Crystal record: BaZnOSe (P63mc)

This crystal was built from BaCdOS (P63mc; itself a constructed crystal) by replacing Cd by Zn, then replacing S by Se.

How was it computed?
We optimised the atoms and lattice with plane-wave r2SCAN in our DFT code, keeping the symmetry. We then ran G0W0@HSE06 (VASP) on the result. For comparison we relaxed it with PBEsol (our DFT code).

Computing times, on virtual CPUs of a shared AMD EPYC server
Method | k-points | One run
r2SCAN (our DFT code) | 8×8×2 | 44 s on 1 CPU
PBEsol (our DFT code) | 8×8×2 | 27 s on 1 CPU
SCAN+rVV10 (VASP) | 8×8×2 | not given
r2SCAN+D3(BJ) (our DFT code) | 8×8×2 | 31 s on 1 CPU
HSE06 (our DFT code) | 4×4×1 | 36 s on 1 CPU
DD-r2SCANH+SOC (our DFT code) | 4×4×1 | 3.7 min on 2 CPUs
G0W0@HSE06 (VASP) | 4×4×1 | not given
evGW0@r2SCAN (VASP) | 4×4×1 | not given
One run is the wall time to compute the 8-atom cell from scratch, at fixed geometry with those k-points, plus any analysis of its bands, orbitals and charges, which differs between methods. One run of DD-r2SCANH+SOC (our DFT code) leaves out the run for its permittivity.

The G0W0@HSE06 gap is rough, as its basis and k-mesh aren't fully converged.

What does the calculation predict?
Property | r2SCAN | G0W0@HSE06 | PBEsol
Band gap (eV) | 2.52 | 3.75 | 1.97
Formation energy (eV/atom) | −1.973 | n/a | −1.788
Volume per atom (Å³) | 23.02 | n/a | 22.32
Mean static permittivity | 11.4 | n/a | 12.0
Bulk modulus (GPa) | n/a | n/a | 56
Harmonic-mean electron mass (m_e) | 0.222 | n/a | 0.193

In r2SCAN the gap is direct; the valence edge is mainly Se p. The self-consistent evGW0@r2SCAN in the program VASP gives a band gap of 3.61 eV.

What is known of its stability?
At 0 K, r2SCAN finds no imaginary vibration at the zone centre.

Where are the atoms?
The crystal is hexagonal (P63mc). Its primitive cell in POSCAR format:
BaZnOSe
1.0
4.1643 0 0
-2.0822 3.6064 0
0 0 12.26
O Se Zn Ba
2 2 2 2
Direct
0 0 0.0732
0 0 0.5732
0.3333 0.6667 0.2977
0.6667 0.3333 0.7977
0 0 0.227
0 0 0.727
0.3333 0.6667 0.0069
0.6667 0.3333 0.5069

Ba has 3 O at 2.54 Å; Zn has 1 O at 1.89 and 3 Se at 2.56 Å.